Relaxed surfaces of AcNiGe (I41md)

Miller indices refer to the conventional cell with roughly a = 4.3 Å, c = 14.6 Å. A slab's termination, or an adsorbate's site, needn't be the most stable one. Unless it was free, the lattice is the bulk crystal's, which may come from another functional.

A (112) slab (6 Ac, 6 Ge and 6 Ni atoms), relaxed in RPBE with the first 10 atoms held:
18
Lattice="6.2073 0 0 0 7.9985 0 0 0 22.4829" pbc="T T F"
Ge 4.678 1.422 6.767
Ge 6.185 5.421 6.767
Ac 1.578 0.37 7.141
Ac 3.078 4.37 7.141
Ni 6.199 3.148 7.574
Ni 4.664 7.147 7.574
Ge 1.552 2.676 9.51
Ge 3.104 6.675 9.51
Ac 4.655 1.583 9.971
Ac 0 5.582 9.971
Ni 1.617 0.417 10.531
Ni 3.039 4.416 10.531
Ge 4.485 3.842 12.445
Ge 0.17 7.841 12.445
Ac 1.434 2.815 12.758
Ac 3.221 6.814 12.758
Ni 4.764 1.531 12.935
Ni 6.099 5.53 12.935

A (112) slab with C added as an adsorbate (6 Ac, 1 C, 6 Ge and 6 Ni atoms), relaxed in RPBE with the first 10 atoms held:
19
Lattice="6.2073 0 0 0 7.9985 0 0 0 22.4829" pbc="T T F"
Ni 4.761 1.523 7.047
Ni 6.102 5.523 7.047
Ac 1.44 2.806 7.239
Ac 3.216 6.805 7.239
Ge 4.487 3.837 7.541
Ge 0.168 7.837 7.541
Ni 1.552 0.391 9.51
Ni 3.104 4.39 9.51
Ac 4.655 1.583 10.012
Ac 0 5.582 10.012
Ge 1.628 2.716 10.489
Ge 3.062 6.674 10.551
Ni 0.134 3.364 12.29
Ni 4.595 6.895 12.424
Ac 1.138 0.426 12.799
C 5.112 2.184 12.815
Ac 3.187 4.258 12.943
Ge 0.122 5.475 13.29
Ge 4.119 0.86 13.695
